Relaxed structures from a DFT study of C at the Σ9 (114)[1-10] symmetric tilt grain boundary in fcc Ir

They can include metastable forms and reference structures, such as a clean host or a free molecule. Learned potentials proposed many of the starting structures, and made any amorphous part.

A periodic cell (CIr200), relaxed in r2SCAN with the first 36 atoms held:
201
Lattice="10.8752 0 0 5.4376 11.5349 0 0 0 23.2829" pbc="T T T"
Ir 4.758 9.458 0.509
Ir 7.477 9.458 0.509
Ir 10.196 9.458 0.509
Ir 12.914 9.458 0.509
Ir 3.399 4.571 0.567
Ir 6.117 4.571 0.567
Ir 8.836 4.571 0.567
Ir 11.555 4.571 0.567
Ir 0.68 0.226 0.78
Ir 3.399 0.226 0.78
Ir 6.117 0.226 0.78
Ir 8.836 0.226 0.78
Ir 6.117 7.232 1.702
Ir 8.836 7.232 1.702
Ir 11.555 7.232 1.702
Ir 14.274 7.232 1.702
Ir 2.039 2.496 1.785
Ir 4.758 2.496 1.785
Ir 7.477 2.496 1.785
Ir 10.196 2.496 1.785
Ir 4.758 4.405 21.476
Ir 7.477 4.405 21.476
Ir 10.196 4.405 21.476
Ir 12.914 4.405 21.476
Ir 6.117 8.802 21.663
Ir 8.836 8.802 21.663
Ir 11.555 8.802 21.663
Ir 14.274 8.802 21.663
Ir 2.039 1.825 22.407
Ir 4.758 1.825 22.407
Ir 7.477 1.825 22.407
Ir 10.196 1.825 22.407
Ir 4.758 6.691 22.827
Ir 7.477 6.691 22.827
Ir 10.196 6.691 22.827
Ir 12.914 6.691 22.827
Ir 6.118 9.695 2.717
Ir 8.838 9.694 2.717
Ir 11.556 9.694 2.717
Ir 14.275 9.694 2.717
Ir 4.759 5.188 2.879
Ir 7.478 5.191 2.88
Ir 10.196 5.188 2.878
Ir 12.915 5.186 2.879
Ir 0.679 0.718 3.381
Ir 3.398 0.718 3.381
Ir 6.117 0.718 3.382
Ir 8.835 0.718 3.382
Ir 4.76 7.769 3.957
Ir 7.477 7.771 3.956
Ir 10.195 7.768 3.956
Ir 12.915 7.766 3.956
Ir 3.4 3.271 4.176
Ir 6.119 3.271 4.174
Ir 8.837 3.271 4.174
Ir 11.556 3.271 4.176
Ir 7.478 10.382 4.881
Ir 10.203 10.38 4.872
Ir 12.915 10.382 4.884
Ir 15.628 10.38 4.872
Ir 3.4 5.841 5.198
Ir 6.119 5.841 5.2
Ir 8.835 5.841 5.201
Ir 11.554 5.841 5.198
Ir 2.041 1.367 5.619
Ir 4.759 1.365 5.621
Ir 7.479 1.367 5.616
Ir 10.198 1.364 5.621
Ir 6.118 8.449 6.203
Ir 8.838 8.449 6.203
Ir 11.557 8.445 6.2
Ir 14.274 8.445 6.2
Ir 2.039 3.896 6.454
Ir 4.76 3.894 6.453
Ir 7.476 3.889 6.452
Ir 10.193 3.893 6.453
Ir 6.115 10.978 7.115
Ir 8.842 10.979 7.115
Ir 11.556 10.968 7.128
Ir 14.276 10.968 7.128
Ir 4.764 6.528 7.477
Ir 7.478 6.529 7.482
Ir 10.191 6.529 7.478
Ir 12.915 6.526 7.478
Ir 6.122 1.948 7.899
Ir 8.833 1.948 7.899
Ir 3.412 1.97 7.887
Ir 11.542 1.97 7.887
Ir 4.757 9.045 8.509
Ir 10.198 9.046 8.508
Ir 12.915 9.039 8.51
Ir 7.477 9.052 8.511
Ir 3.404 4.592 8.619
Ir 6.121 4.585 8.627
Ir 8.833 4.585 8.627
Ir 11.55 4.592 8.619
Ir 2.042 0.03 9.398
Ir 4.771 0.084 9.425
Ir 7.48 0.088 9.435
Ir 10.189 0.084 9.424
Ir 3.401 7.125 9.823
Ir 6.118 7.118 9.817
Ir 8.836 7.117 9.817
Ir 11.554 7.125 9.823
Ir 4.78 2.748 10.008
Ir 7.477 2.735 10.018
Ir 10.175 2.748 10.008
Ir 2.039 2.811 10.024
Ir 6.1 9.657 10.781
Ir 8.858 9.656 10.781
Ir 11.563 9.69 10.764
Ir 14.271 9.69 10.764
C 2.041 1.048 11.126
Ir 6.122 4.849 11.184
Ir 8.833 4.849 11.183
Ir 3.404 4.867 11.178
Ir 11.551 4.868 11.179
Ir 3.436 2.099 12.172
Ir 6.115 2.071 12.152
Ir 8.839 2.071 12.152
Ir 11.518 2.098 12.172
Ir 4.762 6.962 12.208
Ir 7.478 6.99 12.192
Ir 10.194 6.962 12.208
Ir 12.915 6.988 12.201
Ir 10.232 11.266 12.432
Ir 12.917 11.309 12.407
Ir 15.602 11.266 12.433
Ir 7.479 11.146 12.535
Ir 4.767 4.319 13.345
Ir 7.478 4.307 13.346
Ir 10.189 4.319 13.345
Ir 2.04 4.319 13.351
Ir 6.112 9.008 13.488
Ir 8.844 9.008 13.49
Ir 11.556 9.034 13.451
Ir 14.276 9.033 13.452
Ir 4.76 1.836 14.364
Ir 7.477 1.839 14.366
Ir 10.193 1.836 14.364
Ir 2.039 1.851 14.393
Ir 3.398 6.353 14.521
Ir 6.124 6.364 14.527
Ir 8.831 6.363 14.527
Ir 11.557 6.353 14.521
Ir 10.2 10.822 15.042
Ir 12.915 10.82 15.029
Ir 15.63 10.822 15.043
Ir 7.478 10.834 15.093
Ir 3.403 3.773 15.603
Ir 6.118 3.766 15.603
Ir 8.835 3.766 15.603
Ir 11.55 3.774 15.603
Ir 4.755 8.266 15.835
Ir 7.477 8.262 15.847
Ir 10.199 8.266 15.835
Ir 12.915 8.265 15.829
Ir 0.677 1.159 16.542
Ir 3.402 1.159 16.542
Ir 6.122 1.155 16.541
Ir 8.832 1.155 16.542
Ir 4.759 5.695 16.846
Ir 7.477 5.692 16.848
Ir 10.196 5.696 16.846
Ir 12.915 5.695 16.845
Ir 6.113 10.169 17.285
Ir 8.842 10.169 17.285
Ir 11.557 10.168 17.273
Ir 14.273 10.168 17.273
Ir 2.039 3.095 17.855
Ir 4.761 3.096 17.855
Ir 7.477 3.096 17.854
Ir 10.193 3.096 17.855
Ir 6.116 7.64 18.111
Ir 8.837 7.64 18.111
Ir 11.556 7.638 18.107
Ir 14.273 7.638 18.107
Ir 2.039 0.565 18.788
Ir 4.759 0.566 18.787
Ir 7.477 0.565 18.794
Ir 10.194 0.566 18.788
Ir 3.399 5.016 19.131
Ir 6.118 5.017 19.133
Ir 8.836 5.017 19.133
Ir 11.555 5.016 19.131
Ir 12.915 9.578 19.547
Ir 4.755 9.58 19.552
Ir 7.477 9.581 19.552
Ir 10.199 9.58 19.552
Ir 3.397 2.49 20.162
Ir 6.116 2.491 20.164
Ir 8.836 2.491 20.164
Ir 11.554 2.491 20.162
Ir 4.756 6.953 20.283
Ir 7.476 6.954 20.283
Ir 10.196 6.954 20.282
Ir 12.914 6.951 20.284
Ir 6.117 11.437 21.089
Ir 8.837 11.437 21.089
Ir 11.556 11.437 21.089
Ir 14.273 11.437 21.089

A periodic cell (CIr200), relaxed in r2SCAN with the first 36 atoms held:
201
Lattice="10.8752 0 0 5.4376 11.5349 0 0 0 23.2829" pbc="T T T"
Ir 4.758 9.458 0.509
Ir 7.477 9.458 0.509
Ir 10.196 9.458 0.509
Ir 12.914 9.458 0.509
Ir 3.399 4.571 0.567
Ir 6.117 4.571 0.567
Ir 8.836 4.571 0.567
Ir 11.555 4.571 0.567
Ir 0.68 0.226 0.78
Ir 3.399 0.226 0.78
Ir 6.117 0.226 0.78
Ir 8.836 0.226 0.78
Ir 6.117 7.232 1.702
Ir 8.836 7.232 1.702
Ir 11.555 7.232 1.702
Ir 14.274 7.232 1.702
Ir 2.039 2.496 1.785
Ir 4.758 2.496 1.785
Ir 7.477 2.496 1.785
Ir 10.196 2.496 1.785
Ir 4.758 4.405 21.476
Ir 7.477 4.405 21.476
Ir 10.196 4.405 21.476
Ir 12.914 4.405 21.476
Ir 6.117 8.802 21.663
Ir 8.836 8.802 21.663
Ir 11.555 8.802 21.663
Ir 14.274 8.802 21.663
Ir 2.039 1.825 22.407
Ir 4.758 1.825 22.407
Ir 7.477 1.825 22.407
Ir 10.196 1.825 22.407
Ir 4.758 6.691 22.827
Ir 7.477 6.691 22.827
Ir 10.196 6.691 22.827
Ir 12.914 6.691 22.827
Ir 6.118 9.703 2.714
Ir 8.836 9.702 2.715
Ir 11.556 9.703 2.716
Ir 14.275 9.702 2.715
Ir 4.76 5.196 2.878
Ir 7.476 5.196 2.878
Ir 10.196 5.2 2.882
Ir 12.915 5.2 2.882
Ir 0.679 0.726 3.381
Ir 3.397 0.724 3.379
Ir 6.116 0.725 3.378
Ir 8.835 0.724 3.379
Ir 4.759 7.779 3.954
Ir 7.477 7.779 3.954
Ir 10.195 7.781 3.955
Ir 12.916 7.781 3.955
Ir 3.399 3.282 4.172
Ir 6.118 3.282 4.173
Ir 8.837 3.282 4.172
Ir 11.556 3.284 4.169
Ir 7.477 10.392 4.88
Ir 10.196 10.392 4.88
Ir 12.916 10.392 4.88
Ir 15.635 10.392 4.88
Ir 3.399 5.858 5.201
Ir 6.118 5.86 5.204
Ir 8.837 5.858 5.201
Ir 11.555 5.858 5.199
Ir 2.04 1.381 5.609
Ir 4.76 1.385 5.604
Ir 7.478 1.385 5.605
Ir 10.198 1.381 5.609
Ir 6.119 8.455 6.202
Ir 8.835 8.456 6.201
Ir 11.556 8.459 6.201
Ir 14.278 8.456 6.201
Ir 2.037 3.911 6.448
Ir 4.757 3.915 6.448
Ir 7.477 3.915 6.448
Ir 10.196 3.911 6.448
Ir 6.119 10.985 7.122
Ir 8.835 10.991 7.124
Ir 11.556 10.993 7.121
Ir 14.278 10.991 7.124
Ir 4.759 6.538 7.489
Ir 7.477 6.538 7.489
Ir 10.196 6.542 7.488
Ir 12.916 6.543 7.489
Ir 3.39 1.992 7.87
Ir 6.118 1.982 7.875
Ir 8.845 1.992 7.87
Ir 11.555 1.975 7.883
Ir 4.763 9.062 8.51
Ir 7.473 9.061 8.509
Ir 10.181 9.073 8.486
Ir 12.932 9.073 8.485
Ir 3.4 4.6 8.629
Ir 6.117 4.597 8.63
Ir 8.834 4.6 8.629
Ir 11.555 4.61 8.631
Ir 2.041 0.126 9.413
Ir 10.199 0.126 9.413
Ir 4.75 0.159 9.381
Ir 7.49 0.158 9.382
Ir 11.557 7.077 9.796
Ir 3.415 7.158 9.845
Ir 8.821 7.159 9.845
Ir 6.118 7.163 9.857
Ir 2.042 2.738 10.003
Ir 4.762 2.744 10.003
Ir 7.474 2.744 10.003
Ir 10.194 2.739 10.003
Ir 6.12 9.758 10.75
Ir 8.839 9.774 10.736
Ir 11.557 9.806 10.69
Ir 14.275 9.773 10.736
Ir 3.406 4.823 11.184
Ir 6.118 4.838 11.182
Ir 8.831 4.824 11.184
Ir 11.556 4.761 11.194
C 11.557 8.144 11.726
Ir 6.118 2.109 12.146
Ir 3.399 2.127 12.154
Ir 8.837 2.129 12.155
Ir 11.556 2.117 12.156
Ir 4.771 6.945 12.223
Ir 7.465 6.944 12.225
Ir 10.125 6.876 12.266
Ir 12.987 6.875 12.266
Ir 7.48 11.33 12.422
Ir 15.634 11.33 12.423
Ir 10.186 11.352 12.411
Ir 12.928 11.353 12.41
Ir 2.045 4.277 13.361
Ir 4.763 4.296 13.356
Ir 7.473 4.297 13.356
Ir 10.192 4.276 13.361
Ir 6.118 9.029 13.415
Ir 8.816 9.082 13.387
Ir 14.295 9.082 13.387
Ir 11.555 8.97 13.606
Ir 2.04 1.812 14.365
Ir 4.761 1.819 14.361
Ir 7.474 1.819 14.361
Ir 10.195 1.812 14.365
Ir 6.118 6.34 14.543
Ir 3.405 6.33 14.554
Ir 8.831 6.329 14.553
Ir 11.556 6.286 14.595
Ir 7.477 10.802 15.027
Ir 10.195 10.801 15.018
Ir 12.916 10.801 15.017
Ir 15.635 10.801 15.027
Ir 3.403 3.744 15.612
Ir 6.117 3.749 15.608
Ir 8.832 3.744 15.612
Ir 11.555 3.742 15.613
Ir 4.759 8.254 15.834
Ir 7.477 8.254 15.834
Ir 10.189 8.248 15.851
Ir 12.921 8.248 15.851
Ir 0.68 1.137 16.539
Ir 3.398 1.149 16.54
Ir 6.118 1.146 16.538
Ir 8.836 1.15 16.54
Ir 4.763 5.676 16.859
Ir 7.473 5.676 16.859
Ir 10.191 5.672 16.865
Ir 12.921 5.671 16.866
Ir 6.118 10.153 17.268
Ir 8.836 10.159 17.267
Ir 11.556 10.163 17.273
Ir 14.275 10.159 17.267
Ir 2.038 3.082 17.86
Ir 4.76 3.082 17.86
Ir 7.475 3.081 17.86
Ir 10.197 3.082 17.86
Ir 6.117 7.628 18.108
Ir 8.835 7.629 18.11
Ir 11.555 7.628 18.11
Ir 14.275 7.628 18.109
Ir 2.04 0.554 18.784
Ir 4.758 0.556 18.784
Ir 7.477 0.555 18.784
Ir 10.195 0.554 18.784
Ir 3.4 5.008 19.138
Ir 6.117 5.001 19.148
Ir 8.835 5.007 19.137
Ir 11.555 5.003 19.143
Ir 4.758 9.571 19.545
Ir 7.477 9.571 19.545
Ir 10.195 9.573 19.547
Ir 12.915 9.573 19.547
Ir 3.397 2.485 20.163
Ir 6.116 2.483 20.166
Ir 8.835 2.485 20.163
Ir 11.554 2.484 20.165
Ir 4.76 6.947 20.285
Ir 7.474 6.947 20.285
Ir 10.193 6.951 20.282
Ir 12.915 6.951 20.282
Ir 6.117 11.434 21.085
Ir 8.836 11.433 21.085
Ir 11.555 11.433 21.086
Ir 14.274 11.434 21.085

A periodic cell (CIr200), relaxed in r2SCAN with the first 36 atoms held:
201
Lattice="10.8752 0 0 5.4376 11.5349 0 0 0 23.2829" pbc="T T T"
Ir 4.758 9.458 0.509
Ir 7.477 9.458 0.509
Ir 10.196 9.458 0.509
Ir 12.914 9.458 0.509
Ir 3.399 4.571 0.567
Ir 6.117 4.571 0.567
Ir 8.836 4.571 0.567
Ir 11.555 4.571 0.567
Ir 0.68 0.226 0.78
Ir 3.399 0.226 0.78
Ir 6.117 0.226 0.78
Ir 8.836 0.226 0.78
Ir 6.117 7.232 1.702
Ir 8.836 7.232 1.702
Ir 11.555 7.232 1.702
Ir 14.274 7.232 1.702
Ir 2.039 2.496 1.785
Ir 4.758 2.496 1.785
Ir 7.477 2.496 1.785
Ir 10.196 2.496 1.785
Ir 4.758 4.405 21.476
Ir 7.477 4.405 21.476
Ir 10.196 4.405 21.476
Ir 12.914 4.405 21.476
Ir 6.117 8.802 21.663
Ir 8.836 8.802 21.663
Ir 11.555 8.802 21.663
Ir 14.274 8.802 21.663
Ir 2.039 1.825 22.407
Ir 4.758 1.825 22.407
Ir 7.477 1.825 22.407
Ir 10.196 1.825 22.407
Ir 4.758 6.691 22.827
Ir 7.477 6.691 22.827
Ir 10.196 6.691 22.827
Ir 12.914 6.691 22.827
Ir 6.118 9.699 2.716
Ir 8.837 9.699 2.716
Ir 11.556 9.699 2.718
Ir 14.275 9.699 2.717
Ir 4.76 5.196 2.881
Ir 7.477 5.195 2.879
Ir 10.195 5.196 2.881
Ir 12.915 5.195 2.881
Ir 0.678 0.721 3.38
Ir 3.399 0.721 3.38
Ir 6.117 0.722 3.379
Ir 8.835 0.722 3.379
Ir 4.76 7.777 3.958
Ir 7.478 7.775 3.956
Ir 10.196 7.777 3.959
Ir 12.915 7.775 3.958
Ir 3.4 3.278 4.172
Ir 6.119 3.279 4.173
Ir 8.837 3.279 4.173
Ir 11.556 3.278 4.171
Ir 7.478 10.386 4.882
Ir 10.196 10.388 4.882
Ir 12.915 10.387 4.883
Ir 15.635 10.388 4.882
Ir 3.399 5.851 5.2
Ir 6.117 5.854 5.204
Ir 8.838 5.854 5.204
Ir 11.556 5.851 5.2
Ir 2.041 1.375 5.604
Ir 4.761 1.379 5.606
Ir 7.479 1.378 5.606
Ir 10.197 1.379 5.607
Ir 6.119 8.455 6.208
Ir 8.837 8.455 6.208
Ir 11.556 8.453 6.206
Ir 14.276 8.453 6.206
Ir 4.76 3.906 6.45
Ir 7.477 3.908 6.448
Ir 10.193 3.906 6.449
Ir 2.039 3.902 6.45
Ir 6.12 10.985 7.125
Ir 8.836 10.984 7.126
Ir 11.555 10.977 7.13
Ir 14.276 10.978 7.13
Ir 4.761 6.536 7.491
Ir 7.478 6.535 7.491
Ir 10.195 6.536 7.49
Ir 12.916 6.528 7.481
Ir 3.395 1.979 7.872
Ir 6.118 1.966 7.883
Ir 8.837 1.966 7.883
Ir 11.56 1.98 7.873
Ir 12.915 9.046 8.497
Ir 4.759 9.067 8.512
Ir 7.478 9.058 8.513
Ir 10.196 9.066 8.512
Ir 3.4 4.596 8.631
Ir 6.119 4.592 8.628
Ir 8.835 4.592 8.628
Ir 11.554 4.596 8.632
Ir 2.043 0.115 9.42
Ir 4.749 0.141 9.39
Ir 7.48 0.133 9.39
Ir 10.211 0.141 9.391
Ir 3.411 7.117 9.817
Ir 11.545 7.117 9.818
Ir 6.12 7.158 9.849
Ir 8.836 7.159 9.85
Ir 2.04 2.734 9.998
Ir 4.76 2.741 9.999
Ir 7.478 2.739 10.001
Ir 10.195 2.741 9.999
Ir 11.524 9.729 10.77
Ir 14.309 9.728 10.771
Ir 6.108 9.76 10.752
Ir 8.849 9.761 10.752
Ir 3.402 4.81 11.19
Ir 6.122 4.831 11.18
Ir 8.834 4.832 11.18
Ir 11.554 4.811 11.19
C 12.916 8.841 11.987
Ir 3.393 2.15 12.159
Ir 6.106 2.169 12.154
Ir 8.849 2.169 12.154
Ir 11.563 2.152 12.159
Ir 4.792 6.904 12.217
Ir 10.164 6.905 12.217
Ir 12.916 6.872 12.21
Ir 7.478 6.952 12.213
Ir 7.479 11.327 12.425
Ir 10.185 11.378 12.411
Ir 15.649 11.378 12.411
Ir 12.916 11.472 12.39
Ir 2.041 4.266 13.358
Ir 4.765 4.306 13.359
Ir 7.478 4.319 13.36
Ir 10.191 4.306 13.359
Ir 6.115 9.04 13.409
Ir 8.84 9.039 13.411
Ir 11.511 8.983 13.506
Ir 14.319 8.981 13.507
Ir 2.04 1.795 14.364
Ir 4.756 1.821 14.363
Ir 7.477 1.828 14.355
Ir 10.198 1.821 14.363
Ir 6.122 6.352 14.539
Ir 8.834 6.352 14.539
Ir 3.4 6.317 14.557
Ir 11.555 6.317 14.556
Ir 7.478 10.804 15.029
Ir 10.202 10.797 15.01
Ir 12.915 10.827 15.024
Ir 15.629 10.796 15.009
Ir 6.119 3.75 15.609
Ir 8.835 3.75 15.609
Ir 3.398 3.75 15.607
Ir 11.556 3.75 15.608
Ir 7.477 8.26 15.835
Ir 12.915 8.262 15.848
Ir 4.763 8.256 15.851
Ir 10.191 8.256 15.85
Ir 0.68 1.148 16.541
Ir 3.398 1.147 16.541
Ir 6.115 1.152 16.536
Ir 8.838 1.152 16.537
Ir 4.76 5.684 16.852
Ir 7.478 5.679 16.856
Ir 10.195 5.684 16.852
Ir 12.915 5.676 16.862
Ir 6.116 10.157 17.265
Ir 8.838 10.157 17.266
Ir 11.555 10.165 17.266
Ir 14.275 10.165 17.266
Ir 2.04 3.086 17.858
Ir 4.759 3.083 17.857
Ir 7.477 3.085 17.858
Ir 10.195 3.083 17.857
Ir 6.122 7.628 18.113
Ir 8.831 7.628 18.113
Ir 11.555 7.633 18.106
Ir 14.273 7.633 18.106
Ir 2.04 0.555 18.783
Ir 4.759 0.557 18.783
Ir 7.477 0.558 18.783
Ir 10.196 0.557 18.783
Ir 3.398 5.008 19.137
Ir 6.117 5.008 19.135
Ir 8.837 5.009 19.134
Ir 11.555 5.008 19.137
Ir 4.757 9.575 19.546
Ir 7.477 9.572 19.544
Ir 10.197 9.575 19.546
Ir 12.915 9.575 19.546
Ir 3.398 2.487 20.164
Ir 6.117 2.486 20.164
Ir 8.835 2.486 20.164
Ir 11.554 2.487 20.163
Ir 4.759 6.95 20.283
Ir 7.477 6.947 20.287
Ir 10.194 6.95 20.283
Ir 12.914 6.953 20.281
Ir 6.117 11.435 21.083
Ir 8.836 11.435 21.083
Ir 11.555 11.434 21.085
Ir 14.273 11.435 21.085

A periodic cell (CIr200), relaxed in r2SCAN with the first 36 atoms held:
201
Lattice="10.8752 0 0 5.4376 11.5349 0 0 0 23.2829" pbc="T T T"
Ir 4.758 9.458 0.509
Ir 7.477 9.458 0.509
Ir 10.196 9.458 0.509
Ir 12.914 9.458 0.509
Ir 3.399 4.571 0.567
Ir 6.117 4.571 0.567
Ir 8.836 4.571 0.567
Ir 11.555 4.571 0.567
Ir 0.68 0.226 0.78
Ir 3.399 0.226 0.78
Ir 6.117 0.226 0.78
Ir 8.836 0.226 0.78
Ir 6.117 7.232 1.702
Ir 8.836 7.232 1.702
Ir 11.555 7.232 1.702
Ir 14.274 7.232 1.702
Ir 2.039 2.496 1.785
Ir 4.758 2.496 1.785
Ir 7.477 2.496 1.785
Ir 10.196 2.496 1.785
Ir 4.758 4.405 21.476
Ir 7.477 4.405 21.476
Ir 10.196 4.405 21.476
Ir 12.914 4.405 21.476
Ir 6.117 8.802 21.663
Ir 8.836 8.802 21.663
Ir 11.555 8.802 21.663
Ir 14.274 8.802 21.663
Ir 2.039 1.825 22.407
Ir 4.758 1.825 22.407
Ir 7.477 1.825 22.407
Ir 10.196 1.825 22.407
Ir 4.758 6.691 22.827
Ir 7.477 6.691 22.827
Ir 10.196 6.691 22.827
Ir 12.914 6.691 22.827
Ir 6.118 9.691 2.722
Ir 8.834 9.688 2.724
Ir 11.556 9.687 2.725
Ir 14.277 9.687 2.724
Ir 4.758 5.181 2.875
Ir 7.477 5.181 2.876
Ir 10.197 5.178 2.87
Ir 12.914 5.178 2.87
Ir 0.679 0.714 3.384
Ir 3.396 0.711 3.385
Ir 6.117 0.712 3.384
Ir 8.837 0.711 3.385
Ir 4.759 7.763 3.962
Ir 7.476 7.763 3.961
Ir 10.192 7.757 3.962
Ir 12.918 7.758 3.962
Ir 3.399 3.263 4.178
Ir 6.119 3.262 4.18
Ir 8.838 3.263 4.179
Ir 11.556 3.264 4.181
Ir 7.476 10.38 4.892
Ir 10.201 10.37 4.878
Ir 12.911 10.37 4.878
Ir 15.636 10.38 4.892
Ir 3.399 5.822 5.187
Ir 6.118 5.821 5.189
Ir 8.836 5.822 5.187
Ir 11.555 5.826 5.189
Ir 2.039 1.361 5.63
Ir 4.759 1.351 5.626
Ir 7.478 1.351 5.626
Ir 10.198 1.361 5.629
Ir 6.118 8.445 6.208
Ir 8.832 8.445 6.209
Ir 11.556 8.438 6.202
Ir 14.28 8.445 6.209
Ir 2.037 3.883 6.46
Ir 4.753 3.871 6.458
Ir 7.48 3.871 6.458
Ir 10.197 3.883 6.46
Ir 6.119 10.965 7.148
Ir 8.836 10.963 7.138
Ir 11.556 10.954 7.139
Ir 14.275 10.963 7.138
Ir 4.762 6.504 7.458
Ir 7.474 6.504 7.458
Ir 10.193 6.514 7.458
Ir 12.918 6.514 7.458
Ir 3.406 1.94 7.903
Ir 6.117 1.913 7.918
Ir 8.829 1.94 7.903
Ir 11.555 1.965 7.913
Ir 4.764 9.043 8.526
Ir 7.472 9.043 8.527
Ir 10.194 9.039 8.507
Ir 12.917 9.039 8.507
Ir 3.402 4.583 8.63
Ir 6.117 4.552 8.623
Ir 8.833 4.582 8.63
Ir 11.555 4.592 8.632
Ir 2.045 0.102 9.511
Ir 4.74 0.06 9.468
Ir 7.5 0.059 9.467
Ir 10.196 0.102 9.509
Ir 6.118 7.008 9.728
Ir 3.387 7.082 9.769
Ir 8.849 7.082 9.769
Ir 11.556 7.099 9.79
Ir 4.761 2.736 10.016
Ir 7.474 2.736 10.016
Ir 2.066 2.785 10.017
Ir 10.169 2.784 10.017
Ir 8.875 9.589 10.794
Ir 14.24 9.591 10.793
Ir 11.558 9.67 10.776
Ir 6.119 9.292 10.928
C 0.681 0.406 11.031
Ir 6.118 4.85 11.197
Ir 3.405 4.876 11.2
Ir 8.831 4.876 11.2
Ir 11.555 4.878 11.194
Ir 11.555 2.084 12.149
Ir 4.771 7.113 12.127
Ir 7.465 7.114 12.126
Ir 3.425 2.149 12.166
Ir 6.118 2.063 12.15
Ir 8.81 2.147 12.166
Ir 10.191 7.049 12.16
Ir 12.92 7.049 12.16
Ir 7.517 11.263 12.418
Ir 10.191 11.308 12.389
Ir 12.923 11.309 12.39
Ir 15.598 11.264 12.42
Ir 2.044 4.313 13.343
Ir 4.762 4.299 13.347
Ir 7.475 4.299 13.347
Ir 10.192 4.312 13.342
Ir 11.556 9.049 13.485
Ir 8.842 9.062 13.502
Ir 14.27 9.063 13.501
Ir 6.118 8.999 13.614
Ir 2.042 1.839 14.365
Ir 4.761 1.832 14.366
Ir 7.473 1.831 14.366
Ir 10.193 1.839 14.365
Ir 3.404 6.37 14.485
Ir 6.117 6.351 14.495
Ir 8.831 6.37 14.485
Ir 11.556 6.37 14.486
Ir 7.477 10.835 15.045
Ir 10.198 10.836 15.037
Ir 12.912 10.836 15.038
Ir 15.634 10.834 15.046
Ir 3.399 3.768 15.602
Ir 6.117 3.768 15.602
Ir 8.835 3.768 15.602
Ir 11.555 3.768 15.597
Ir 4.753 8.264 15.847
Ir 7.482 8.265 15.847
Ir 10.195 8.271 15.827
Ir 12.915 8.27 15.827
Ir 0.68 1.164 16.543
Ir 3.4 1.169 16.54
Ir 6.117 1.163 16.547
Ir 8.835 1.17 16.54
Ir 4.758 5.7 16.829
Ir 7.478 5.7 16.829
Ir 10.196 5.7 16.822
Ir 12.915 5.7 16.822
Ir 6.118 10.173 17.289
Ir 8.836 10.175 17.276
Ir 11.555 10.17 17.272
Ir 14.274 10.175 17.276
Ir 2.04 3.1 17.857
Ir 4.759 3.101 17.858
Ir 7.476 3.101 17.858
Ir 10.195 3.1 17.857
Ir 6.117 7.639 18.109
Ir 8.84 7.638 18.109
Ir 11.554 7.638 18.102
Ir 14.269 7.638 18.109
Ir 2.04 0.567 18.784
Ir 4.757 0.565 18.785
Ir 7.478 0.565 18.786
Ir 10.195 0.567 18.784
Ir 3.399 5.026 19.118
Ir 6.117 5.023 19.126
Ir 8.836 5.026 19.119
Ir 11.555 5.025 19.116
Ir 4.755 9.58 19.548
Ir 7.48 9.579 19.549
Ir 10.197 9.578 19.546
Ir 12.913 9.579 19.546
Ir 3.397 2.494 20.162
Ir 6.117 2.493 20.164
Ir 8.836 2.494 20.162
Ir 11.554 2.494 20.162
Ir 12.911 6.95 20.285
Ir 4.756 6.954 20.283
Ir 7.478 6.955 20.282
Ir 10.198 6.95 20.285
Ir 6.117 11.438 21.086
Ir 8.837 11.438 21.085
Ir 11.555 11.437 21.087
Ir 14.273 11.437 21.085
